Relaxed structures from a DFT study of Mg on Zn's site next to Sn on In's site in InGaZnO4 (P2/m); Ga and Zn ordered in rows, on the In site with 6 O at 2.17 to 2.23 Å

They can include metastable forms, forms that only their symmetry keeps from distorting, and reference structures, such as a clean host or a free molecule. Many lattices were held, and may come from another functional. Learned potentials proposed many of the starting structures, and made any amorphous part.

A supercell with the defect (47 Ga, 48 In, 192 O, 1 Sn and 48 Zn atoms, charge +1), relaxed in r2SCAN:
336
Lattice="14.9599 8.6371 0.0825 -1.5897 -0.9178 17.1872 -0.0934 -15.2768 -8.6349" pbc="T T T"
O 3.178 -13.384 -8.383
O 1.542 -12.43 -6.438
O 6.532 -9.554 -6.411
O 11.519 -6.669 -6.383
O -0.032 -15.24 -6.34
O 3.307 -9.512 -6.316
O 8.302 -6.652 -6.284
O 13.283 -3.748 -6.26
Ga -0.062 -13.357 -6.14
Ga 4.925 -10.478 -6.113
Ga 9.924 -7.611 -6.085
Zn 3.246 -13.346 -6.048
Zn 1.598 -10.496 -6.047
Zn 6.586 -7.628 -6.014
Zn 11.582 -4.737 -5.991
O -0.066 -13.358 -4.197
O 4.921 -10.476 -4.171
O 3.272 -7.623 -4.171
O 3.274 -13.329 -4.069
O 1.626 -10.478 -4.067
O -0.022 -7.624 -4.069
O 9.911 -7.6 -4.142
O 8.253 -4.74 -4.133
O 13.244 -1.868 -4.115
O 6.612 -7.596 -4.037
O 4.975 -4.736 -4.024
O 11.597 -4.719 -4.012
O 9.941 -1.863 -3.993
In 1.598 -12.396 -3.059
In 4.915 -12.381 -3.05
In -0.046 -9.542 -3.059
In 3.268 -9.531 -3.046
In 6.586 -9.52 -3.029
In 1.619 -6.677 -3.044
In 4.934 -6.673 -3.028
In 8.26 -6.662 -3.014
In 11.574 -6.64 -3.002
In 3.285 -3.812 -3.023
In 9.93 -3.786 -2.992
In 13.244 -3.773 -2.989
In 11.603 -0.917 -2.983
In 13.266 1.95 -2.977
In 6.607 -3.826 -2.948
In 8.303 -0.915 -2.935
O -0.075 -11.461 -2.051
O 4.911 -8.586 -2.022
O 3.265 -5.729 -2.025
O 9.896 -5.704 -1.995
O 1.615 -2.871 -2.025
O 8.249 -2.849 -1.983
O 6.601 0.006 -1.986
O 13.241 0.033 -1.969
O 11.593 2.888 -1.97
O 3.267 -11.438 -1.922
O 1.619 -8.581 -1.921
O 8.251 -8.56 -1.893
O -0.029 -5.726 -1.922
O 6.604 -5.723 -1.881
O 13.239 -5.678 -1.866
O 4.955 -2.849 -1.881
O 11.591 -2.823 -1.864
O 9.957 0.041 -1.853
Zn 1.596 -14.293 -0.075
Zn -0.047 -11.443 -0.068
Ga 3.262 -11.436 0.019
Ga 1.614 -8.583 0.022
Zn 4.939 -8.569 -0.039
Ga -0.037 -5.73 0.02
Zn 3.289 -5.712 -0.045
Zn 9.924 -5.693 -0.011
Zn 1.636 -2.858 -0.043
Zn 8.277 -2.837 0.006
Zn 6.629 0.028 0.001
Zn 13.263 0.046 0.012
Zn 11.616 2.902 0.01
Ga 8.247 -8.562 0.05
Ga 6.6 -5.712 0.064
Ga 13.234 -5.679 0.077
Ga 4.949 -2.85 0.065
Ga 11.587 -2.826 0.081
Ga 3.296 0.009 0.064
Ga 9.942 0.033 0.093
Ga 8.293 2.886 0.079
Ga 13.276 5.761 0.103
O 3.23 -9.555 0.224
O 1.582 -6.698 0.222
O -0.068 -3.845 0.223
O 6.567 -3.823 0.242
O 4.917 -0.963 0.241
O 1.657 -12.363 0.319
O 0.008 -9.508 0.318
O 6.641 -9.488 0.347
O 8.217 -6.678 0.253
O 4.991 -6.633 0.349
O 3.343 -3.777 0.347
O 13.203 -3.795 0.278
O 1.693 -0.924 0.348
O 11.556 -0.942 0.279
O 9.907 1.916 0.28
O 8.26 4.769 0.277
O 13.244 7.646 0.305
O 11.629 -6.607 0.374
O 9.981 -3.755 0.373
O 8.333 -0.897 0.365
O 6.685 1.96 0.372
O 13.318 1.981 0.4
O 11.672 4.836 0.4
O 3.245 -11.448 2.17
O 1.596 -8.593 2.169
O 8.228 -8.571 2.197
O -0.054 -5.741 2.169
O 6.581 -5.714 2.196
O 13.215 -5.689 2.224
O 4.934 -2.859 2.195
O 11.567 -2.836 2.224
O 3.284 -0.007 2.196
O 9.918 0.018 2.222
O 8.273 2.873 2.224
O 1.653 -14.241 2.268
O 0.017 -11.4 2.265
O 5.008 -8.526 2.294
O 11.638 -8.5 2.32
O 3.361 -5.672 2.295
O 9.993 -5.648 2.32
O 1.71 -2.818 2.296
O 8.346 -2.792 2.318
O 6.7 0.064 2.318
O 13.331 0.087 2.348
O 5.05 2.915 2.321
O 11.684 2.94 2.348
O 10.038 5.789 2.348
O 13.257 5.753 2.252
Zn -0.048 -15.241 2.538
Ga 1.632 -12.356 2.471
Ga -0.012 -9.516 2.465
Ga 6.622 -9.495 2.495
Ga 4.974 -6.643 2.492
Ga 11.609 -6.616 2.522
Ga 3.324 -3.788 2.488
Ga 9.964 -3.766 2.519
Ga 1.674 -0.933 2.493
Ga 8.314 -0.908 2.522
Ga 6.667 1.952 2.521
Ga 13.3 1.97 2.549
Ga 11.654 4.823 2.55
Zn 4.946 -12.361 2.563
Zn 3.299 -9.51 2.56
Zn 1.652 -6.657 2.553
Zn 8.286 -6.637 2.587
Zn -0.001 -3.808 2.557
Zn 6.64 -3.779 2.578
Zn 13.271 -3.754 2.617
Zn 4.992 -0.921 2.58
Zn 11.624 -0.902 2.612
Zn 9.976 1.955 2.616
Zn 8.329 4.807 2.619
Zn 13.314 7.685 2.644
O 1.634 -12.375 4.411
O -0.016 -9.522 4.409
O 6.619 -9.497 4.437
O 4.972 -6.642 4.435
O 3.321 -3.791 4.43
O 1.677 -0.936 4.436
O 3.325 -9.497 4.541
O 1.674 -6.645 4.537
O 11.608 -6.62 4.464
O 0.026 -3.791 4.538
O 9.96 -3.767 4.461
O 8.309 -0.911 4.462
O 6.662 1.948 4.462
O 13.295 1.968 4.493
O 11.649 4.822 4.493
O 8.314 -6.62 4.566
O 6.666 -3.767 4.557
O 13.299 -3.74 4.596
O 5.015 -0.906 4.558
O 11.648 -0.886 4.595
O 10 1.968 4.596
O 8.354 4.824 4.597
O 13.342 7.702 4.624
In 1.622 -14.274 5.541
In -0.021 -11.425 5.535
In 1.648 -8.563 5.546
In -0.001 -5.709 5.543
In 3.316 -5.7 5.549
In 1.666 -2.843 5.548
In 4.985 -2.831 5.533
In 3.298 -11.413 5.551
In 6.615 -11.401 5.562
In 4.967 -8.551 5.56
In 8.285 -8.538 5.576
In 6.639 -5.687 5.56
In 9.957 -5.673 5.586
In 13.27 -5.657 5.605
In 8.314 -2.82 5.568
In 11.625 -2.803 5.602
In 0.022 0.014 5.561
In 3.338 0.03 5.56
In 6.658 0.047 5.568
In 9.978 0.051 5.603
In 13.292 0.063 5.617
In 8.329 2.906 5.605
In 11.645 2.917 5.615
In 9.998 5.769 5.619
In 13.312 5.783 5.63
O 1.623 -10.479 6.557
O -0.024 -7.624 6.555
O 6.609 -7.595 6.581
O 13.241 -7.574 6.611
O 4.963 -4.736 6.567
O 11.593 -4.72 6.611
O 3.324 -1.898 6.567
O 9.941 -1.87 6.607
O 1.67 0.958 6.581
O 8.296 0.981 6.608
O 6.652 3.837 6.61
O 13.289 3.865 6.638
O 11.64 6.72 6.638
O -0.027 -13.331 6.659
O 4.963 -10.453 6.686
O 3.317 -7.596 6.685
O 9.949 -7.573 6.714
O 1.673 -4.745 6.681
O 8.296 -4.719 6.706
O 0.026 -1.894 6.685
O 6.646 -1.873 6.687
O 13.286 -1.841 6.742
O 5.005 0.98 6.705
O 11.64 1.01 6.742
O 9.993 3.863 6.741
Zn 3.297 -13.316 8.54
Zn 1.646 -10.469 8.539
Zn -0.001 -7.61 8.532
Zn 4.991 -4.781 8.514
Zn 3.296 -1.85 8.516
Ga -0.03 -13.335 8.602
Ga 4.96 -10.458 8.629
Ga 3.308 -7.61 8.624
Zn 6.642 -7.596 8.56
Ga 1.663 -4.752 8.616
Ga 8.301 -4.726 8.641
Zn 11.625 -4.707 8.593
Ga 0.011 -1.893 8.623
Ga 6.692 -1.846 8.585
Zn 9.985 -1.849 8.584
Ga 5 0.987 8.639
Zn 8.334 1.01 8.587
Zn 6.676 3.854 8.591
Zn 13.314 3.883 8.616
Zn 11.665 6.735 8.62
Ga 9.948 -7.578 8.654
Ga 13.285 -1.843 8.683
Ga 11.639 1.01 8.683
Ga 9.991 3.864 8.682
O -0.062 -11.452 8.803
O 4.929 -8.57 8.832
O 3.28 -5.719 8.836
O 1.633 -2.867 8.837
O -0.013 -0.01 8.83
O 3.354 -11.383 8.925
O 1.702 -8.53 8.925
O 0.062 -5.673 8.93
O 9.91 -5.69 8.862
O 8.264 -2.84 8.856
O 6.615 0.013 8.855
O 13.253 0.04 8.886
O 4.969 2.862 8.861
O 11.606 2.894 8.886
O 9.957 5.748 8.884
O 8.343 -8.505 8.954
O 6.695 -5.65 8.963
O 13.326 -5.627 8.981
O 5.06 -2.788 8.968
O 11.679 -2.772 8.982
O 3.398 0.059 8.963
O 10.03 0.082 8.983
O 8.382 2.939 8.981
O 13.37 5.817 9.008
O 3.291 -7.633 10.776
O 1.647 -4.761 10.785
O 8.276 -4.729 10.813
O -0.018 -1.897 10.776
O 13.269 -1.853 10.831
O 6.721 -1.827 10.826
O 4.986 0.97 10.812
O 11.621 1.001 10.831
O 9.974 3.856 10.83
O 0.072 -7.57 10.873
O 5.05 -4.786 10.902
O 3.325 -1.795 10.901
O 10.06 -1.808 10.927
O 8.409 1.055 10.927
O 6.747 3.896 10.928
O 13.385 3.924 10.954
Ga 1.679 -8.551 11.073
Ga 0.033 -5.689 11.074
Ga 6.712 -5.71 11.121
Sn 5.027 -2.806 11.091
Ga 11.672 -2.784 11.131
Ga 3.356 0.106 11.123
Ga 10.021 0.076 11.133
Ga 8.369 2.94 11.131
Zn 3.302 -5.733 11.195
Zn 1.633 -2.843 11.191
Zn 8.403 -2.812 11.22
Zn 6.71 0.122 11.221
Zn 13.324 0.082 11.218
Zn 11.678 2.937 11.221
Zn 10.024 5.788 11.223
Ga 13.34 5.807 11.158
O 0.038 -5.686 13.017
O 5.016 -2.813 13.102
O 3.376 0.037 13.055
O 10.004 0.068 13.074
O 8.359 2.925 13.072
O 13.349 5.803 13.099
O 1.741 -2.805 13.162
O 0.083 0.044 13.151
O 6.711 0.061 13.194
O 5.066 2.922 13.176
O 11.7 2.95 13.201
O 10.053 5.804 13.203
In 0.044 -1.872 14.16
In 3.344 -1.847 14.239
In 5.04 1.012 14.195
In 8.362 1.027 14.202
In 10.027 3.888 14.212
In 13.341 3.897 14.224
In 11.694 6.752 14.224
O 3.363 1.942 15.191
O 8.351 4.823 15.217
O 1.701 -0.901 15.307
O 6.706 1.968 15.322
O 11.693 4.848 15.348
Zn 8.38 4.836 17.198
Zn 13.359 7.714 17.228
